Relaxed structures: AgTeF6

In AgTeF6, every Ag atom was replaced by Li or Cu. Each began in the structure of AgTeF6, and the atoms and the lattice relaxed within its symmetry.

AgTeF6 (Fm-3m), relaxed in optB88-vdW (Quantum ESPRESSO):
{"group": "Fm-3m", "cell": {"a": 8.661}, "sites": [["Ag", "4a", 0, 0, 0], ["F", "24e", 0, 0, 0.2622], ["Te", "4b", 0, 0, 0.5]]}

AgTeF6 (Fm-3m), relaxed in r2SCAN+D3(BJ) (GPAW):
{"group": "Fm-3m", "cell": {"a": 8.588}, "sites": [["Ag", "4a", 0, 0, 0], ["F", "24e", 0, 0, 0.271], ["Te", "4b", 0, 0, 0.5]]}

AgTeF6 (Fm-3m), relaxed in r2SCAN-L (VASP):
{"group": "Fm-3m", "cell": {"a": 8.586}, "sites": [["Ag", "4a", 0, 0, 0], ["F", "24e", 0, 0, 0.2672], ["Te", "4b", 0, 0, 0.5]]}

AgTeF6 (Fm-3m), relaxed in LDA (SIESTA):
{"group": "Fm-3m", "cell": {"a": 8.453}, "sites": [["Ag", "4a", 0, 0, 0], ["F", "24e", 0, 0, 0.2596], ["Te", "4b", 0, 0, 0.5]]}

LiTeF6 (Fm-3m), relaxed in PBEsol (our DFT code):
{"group": "Fm-3m", "cell": {"a": 7.998}, "sites": [["F", "24e", 0, 0, 0.2548], ["Li", "4a", 0, 0, 0], ["Te", "4b", 0, 0, 0.5]]}

LiTeF6 (Fm-3m), relaxed in optB88-vdW (Quantum ESPRESSO):
{"group": "Fm-3m", "cell": {"a": 8.072}, "sites": [["F", "24e", 0, 0, 0.2504], ["Li", "4a", 0, 0, 0], ["Te", "4b", 0, 0, 0.5]]}

LiTeF6 (Fm-3m), relaxed in r2SCAN+D3(BJ) (GPAW):
{"group": "Fm-3m", "cell": {"a": 7.907}, "sites": [["F", "24e", 0, 0, 0.2549], ["Li", "4a", 0, 0, 0], ["Te", "4b", 0, 0, 0.5]]}

LiTeF6 (Fm-3m), relaxed in r2SCAN-L (VASP):
{"group": "Fm-3m", "cell": {"a": 7.908}, "sites": [["F", "24e", 0, 0, 0.2519], ["Li", "4a", 0, 0, 0], ["Te", "4b", 0, 0, 0.5]]}

LiTeF6 (Fm-3m), relaxed in LDA (SIESTA):
{"group": "Fm-3m", "cell": {"a": 7.845}, "sites": [["F", "24e", 0, 0, 0.2479], ["Li", "4a", 0, 0, 0], ["Te", "4b", 0, 0, 0.5]]}

CuTeF6 (Fm-3m), unstable to distortion according to a learned potential, relaxed in PBEsol (our DFT code):
{"group": "Fm-3m", "cell": {"a": 8.127}, "sites": [["Cu", "4a", 0, 0, 0], ["F", "24e", 0, 0, 0.249], ["Te", "4b", 0, 0, 0.5]]}

CuTeF6 (Fm-3m), unstable to distortion according to a learned potential, relaxed in optB88-vdW (Quantum ESPRESSO):
{"group": "Fm-3m", "cell": {"a": 8.236}, "sites": [["Cu", "4a", 0, 0, 0], ["F", "24e", 0, 0, 0.2464], ["Te", "4b", 0, 0, 0.5]]}

CuTeF6 (Fm-3m), unstable to distortion according to a learned potential, relaxed in r2SCAN+D3(BJ) (GPAW):
{"group": "Fm-3m", "cell": {"a": 8.11}, "sites": [["Cu", "4a", 0, 0, 0], ["F", "24e", 0, 0, 0.2512], ["Te", "4b", 0, 0, 0.5]]}

CuTeF6 (Fm-3m), unstable to distortion according to a learned potential, relaxed in r2SCAN-L (VASP):
{"group": "Fm-3m", "cell": {"a": 8.143}, "sites": [["Cu", "4a", 0, 0, 0], ["F", "24e", 0, 0, 0.2493], ["Te", "4b", 0, 0, 0.5]]}

CuTeF6 (Fm-3m), unstable to distortion according to a learned potential, relaxed in LDA (SIESTA):
{"group": "Fm-3m", "cell": {"a": 8.056}, "sites": [["Cu", "4a", 0, 0, 0], ["F", "24e", 0, 0, 0.2447], ["Te", "4b", 0, 0, 0.5]]}

LiTeF6 (Fm-3m), held on the lattice of AgTeF6, relaxed in r2SCAN (our DFT code):
{"group": "Fm-3m", "cell": {"a": 8.601}, "sites": [["F", "24e", 0, 0, 0.2709], ["Li", "4a", 0, 0, 0], ["Te", "4b", 0, 0, 0.5]]}

LiTeF6 (Fm-3m), held on the lattice of AgTeF6, relaxed in PBEsol (our DFT code):
{"group": "Fm-3m", "cell": {"a": 8.569}, "sites": [["F", "24e", 0, 0, 0.2694], ["Li", "4a", 0, 0, 0], ["Te", "4b", 0, 0, 0.5]]}

LiTeF6 (Fm-3m), held on the lattice of AgTeF6, relaxed in optB88-vdW (Quantum ESPRESSO):
{"group": "Fm-3m", "cell": {"a": 8.661}, "sites": [["F", "24e", 0, 0, 0.2651], ["Li", "4a", 0, 0, 0], ["Te", "4b", 0, 0, 0.5]]}

LiTeF6 (Fm-3m), held on the lattice of AgTeF6, relaxed in r2SCAN+D3(BJ) (GPAW):
{"group": "Fm-3m", "cell": {"a": 8.588}, "sites": [["F", "24e", 0, 0, 0.2724], ["Li", "4a", 0, 0, 0], ["Te", "4b", 0, 0, 0.5]]}

LiTeF6 (Fm-3m), held on the lattice of AgTeF6, relaxed in r2SCAN-L (VASP):
{"group": "Fm-3m", "cell": {"a": 8.587}, "sites": [["F", "24e", 0, 0, 0.2692], ["Li", "4a", 0, 0, 0], ["Te", "4b", 0, 0, 0.5]]}

LiTeF6 (Fm-3m), held on the lattice of AgTeF6, relaxed in LDA (SIESTA):
{"group": "Fm-3m", "cell": {"a": 8.452}, "sites": [["F", "24e", 0, 0, 0.2632], ["Li", "4a", 0, 0, 0], ["Te", "4b", 0, 0, 0.5]]}
